Relaxed structures: Fm-3m BaF2(110) on P3121 Te(10-10)

3 cells of BaF2(110) on 3 of Te(10-10), with [1-1-2] along [1-21-3]; the film is strained by +2.6% and −3.3% in the plane and +0.3% along its normal. The learned potential PET-MAD placed the film on the substrate, for up to three pairs of terminations. DFT then relaxed up to 6 Å on each side of the interface, with the rest of the substrate held and the rest of the film rigid, and the same atoms of each slab alone.

The interface (27 Ba, 54 F and 54 Te atoms), relaxed in r2SCAN+rVV10:
135
Lattice="4.4666 5.9503 0 -8.9331 5.9503 0 0 0 56" pbc="T T F"
Te -6.184 5.838 7.103
Te -1.718 5.838 7.103
Te 2.749 5.838 7.103
Te 1.069 1.902 8.016
Te -3.398 7.852 8.016
Te 1.069 7.852 8.016
Te -1.65 3.876 9.128
Te 2.817 3.876 9.128
Te -1.65 9.826 9.128
Te -8.361 5.936 11.024
Te -3.894 5.936 11.024
Te 0.573 5.936 11.024
Te -1.185 1.983 12.037
Te -5.651 7.934 12.037
Te -1.185 7.934 12.037
Te -3.874 3.967 13.063
Te 0.592 3.967 13.063
Te -3.874 9.917 13.063
Te -6.107 5.95 14.879
Te -1.641 5.95 14.879
Te 2.826 5.95 14.879
Te 1.048 1.983 15.905
Te -3.418 7.934 15.905
Te 1.048 7.934 15.905
Te -1.641 3.967 16.931
Te 2.826 3.967 16.931
Te -1.641 9.917 16.931
Te -8.341 5.95 18.747
Te -3.874 5.95 18.747
Te 0.592 5.95 18.747
Te -1.185 1.983 19.773
Te -5.651 7.934 19.773
Te -1.185 7.934 19.773
Te -3.874 3.967 20.799
Te 0.592 3.967 20.799
Te -3.874 9.917 20.799
Te -6.107 5.95 22.615
Te -1.641 5.95 22.615
Te 2.826 5.95 22.615
Te 1.048 1.983 23.642
Te -3.418 7.934 23.642
Te 1.048 7.934 23.642
Te 2.823 3.991 24.647
Te -1.652 3.992 24.653
Te -1.657 9.944 24.659
Te -8.374 6.064 26.434
Te -3.946 5.98 26.565
Te 0.592 5.987 26.605
Te -5.751 7.995 27.546
Te -1.186 2.06 27.638
Te -1.263 7.944 27.555
Te -3.994 10.019 28.386
Te 0.58 4.038 28.608
Te -4.236 4.105 28.613
F 0.429 2.636 31.347
F -3.888 5.572 31.448
F -2.406 1.622 31.475
Ba 4.186 6.086 31.505
F -1.087 6.59 31.484
Ba -3.218 8.056 31.541
F -5.382 9.526 31.461
F -2.585 10.557 31.464
Ba -1.745 4.104 31.563
Ba 1.982 3.101 33.523
Ba -5.482 5.095 33.535
Ba 0.487 7.074 33.543
F -3.225 3.644 33.627
F -0.268 4.543 33.617
F 2.742 5.617 33.599
F -7.748 6.554 33.587
F -4.694 7.6 33.608
F -1.772 8.53 33.618
F 0.505 2.646 35.772
Ba -1.75 4.098 35.813
F -6.944 4.638 35.77
F -4.004 5.551 35.777
Ba 4.204 6.082 35.801
F -0.988 6.614 35.776
F 1.956 7.531 35.778
Ba -3.24 8.066 35.809
F -5.494 9.513 35.766
Ba 1.972 3.107 37.973
F -3.228 3.635 37.974
F -0.272 4.562 37.973
Ba -5.472 5.09 37.973
F 2.727 5.619 37.974
F -7.717 6.546 37.973
Ba 0.483 7.074 37.973
F -4.717 7.602 37.974
F -1.761 8.529 37.973
F 0.494 2.643 40.157
Ba -1.75 4.098 40.157
F -3.994 5.554 40.157
Ba 4.205 6.082 40.157
F -0.995 6.61 40.157
F 1.961 7.538 40.157
Ba -3.239 8.065 40.157
F -5.483 9.521 40.157
F -2.484 10.577 40.157
Ba 1.972 3.107 42.34
F -3.228 3.635 42.341
F -0.272 4.562 42.34
Ba -5.472 5.09 42.34
F 2.727 5.619 42.341
F -7.717 6.546 42.34
Ba 0.483 7.074 42.34
F -4.717 7.602 42.341
F -1.761 8.529 42.34
F 0.508 2.648 44.546
Ba -1.751 4.098 44.51
F -6.936 4.631 44.546
F -4.003 5.548 44.545
Ba 4.205 6.081 44.51
F -0.981 6.615 44.546
F 1.953 7.531 44.545
Ba -3.24 8.065 44.51
F -5.491 9.514 44.545
F -3.212 3.633 46.708
F -0.286 4.557 46.707
F 2.744 5.616 46.708
F -7.731 6.54 46.707
F -4.7 7.6 46.708
F -1.775 8.524 46.707
Ba 1.972 3.102 46.799
Ba -5.472 5.085 46.799
Ba 0.483 7.069 46.799
Ba -1.75 4.091 48.774
Ba 4.205 6.074 48.774
Ba -3.239 8.058 48.774
F -2.389 1.6 48.876
F 0.38 2.613 48.87
F -3.878 5.567 48.876
F -1.108 6.58 48.87
F -5.367 9.534 48.876
F -2.597 10.547 48.87

The strained slab of Fm-3m BaF2(110) alone (27 Ba and 54 F atoms), relaxed in r2SCAN+rVV10:
81
Lattice="4.4666 5.9503 0 -8.9331 5.9503 0 0 0 30.72" pbc="T T F"
F -2.39 1.605 6.644
F 0.377 2.616 6.646
F -3.878 5.573 6.641
F -1.109 6.582 6.647
F -5.367 9.538 6.639
F -2.599 10.551 6.647
Ba -1.752 4.095 6.744
Ba 4.204 6.078 6.745
Ba -3.238 8.063 6.743
Ba 1.971 3.106 8.714
Ba -5.473 5.091 8.719
Ba 0.481 7.073 8.72
F -3.213 3.636 8.812
F -0.287 4.559 8.81
F 2.742 5.619 8.811
F -7.731 6.545 8.811
F -4.702 7.604 8.81
F -1.775 8.528 8.812
F 0.504 2.651 10.973
Ba -1.751 4.1 11.009
F -6.939 4.636 10.974
F -4.006 5.552 10.975
Ba 4.204 6.083 11.009
F -0.983 6.618 10.973
F 1.949 7.533 10.975
Ba -3.242 8.068 11.009
F -5.494 9.517 10.975
Ba 1.97 3.111 13.179
F -3.23 3.639 13.179
F -0.274 4.566 13.179
Ba -5.474 5.094 13.179
F 2.725 5.622 13.179
F -7.719 6.55 13.179
Ba 0.481 7.078 13.179
F -4.719 7.606 13.179
F -1.763 8.533 13.179
F 0.492 2.647 15.363
Ba -1.752 4.102 15.362
F -6.952 4.631 15.363
F -3.996 5.558 15.362
Ba 4.203 6.086 15.362
F -0.997 6.614 15.363
F 1.959 7.541 15.362
Ba -3.241 8.069 15.362
F -5.485 9.525 15.362
Ba 1.97 3.111 17.546
F -3.23 3.639 17.546
F -0.274 4.566 17.546
Ba -5.474 5.094 17.546
F 2.725 5.622 17.546
F -7.719 6.55 17.546
Ba 0.481 7.078 17.546
F -4.719 7.606 17.546
F -1.763 8.533 17.546
Ba -1.753 4.102 19.715
Ba 4.203 6.085 19.715
Ba -3.241 8.069 19.715
F 0.506 2.652 19.752
F -6.938 4.635 19.752
F -4.005 5.551 19.751
F -0.983 6.619 19.752
F 1.951 7.535 19.751
F -5.493 9.518 19.751
F -3.214 3.637 21.913
F -0.288 4.561 21.912
F 2.742 5.62 21.913
F -7.733 6.544 21.912
F -4.702 7.604 21.913
F -1.777 8.528 21.912
Ba 1.97 3.106 22.004
Ba -5.474 5.089 22.004
Ba 0.481 7.073 22.004
Ba -1.752 4.095 23.979
Ba 4.203 6.078 23.979
Ba -3.241 8.062 23.979
F -2.391 1.604 24.081
F 0.378 2.617 24.076
F -3.88 5.571 24.081
F -1.111 6.584 24.076
F -5.369 9.538 24.081
F -2.599 10.55 24.076
